Relaxed surfaces of ZrIr (Cmcm)

Miller indices refer to the conventional cell with roughly a = 3.5 Å, b = 19.7 Å, c = 4.3 Å. A slab's termination, or an adsorbate's site, needn't be the most stable one. Unless it was free, the lattice is the bulk crystal's, which may come from another functional.

A (010) slab with H added as an adsorbate (HIr8Zr8), relaxed in RPBE with the first 8 atoms held:
17
Lattice="3.4429 4.3965 0 -3.4429 4.3965 0 0 0 22.8151" pbc="T T F"
Ir 0 3.297 6.407
Ir 0 7.694 6.407
Zr -1.721 5.496 6.896
Zr 1.721 5.496 6.896
Zr 0 3.297 8.97
Zr 0 7.694 8.97
Ir -1.721 5.496 9.511
Ir 1.721 5.496 9.511
Zr 0.01 1.088 11.668
Zr -0.01 5.499 11.669
Ir -1.714 3.262 11.794
Ir 1.714 3.327 11.754
Ir -1.717 5.49 13.829
Ir 1.721 5.364 13.883
Zr 0.026 3.272 14.162
Zr -0.024 7.674 14.168
H 1.718 6.443 15.214

A (010) slab with H added as an adsorbate (HIr8Zr8), relaxed in RPBE with the first 8 atoms held:
17
Lattice="3.4429 4.3965 0 -3.4429 4.3965 0 0 0 22.8151" pbc="T T F"
Zr 0 3.297 6.182
Zr 0 7.694 6.182
Ir -1.721 5.496 6.511
Ir 1.721 5.496 6.511
Ir -1.721 3.297 8.587
Ir 1.721 3.297 8.587
Zr 0 1.099 8.678
Zr 0 5.496 8.678
Ir -1.754 5.501 10.83
Ir 1.754 5.503 10.83
Zr 0 3.326 11.387
Zr 0 7.672 11.387
Zr -1.703 5.518 13.467
Zr 1.702 5.522 13.468
Ir 0.002 3.36 13.942
Ir -0.003 7.689 13.964
H -0.001 0.537 14.726
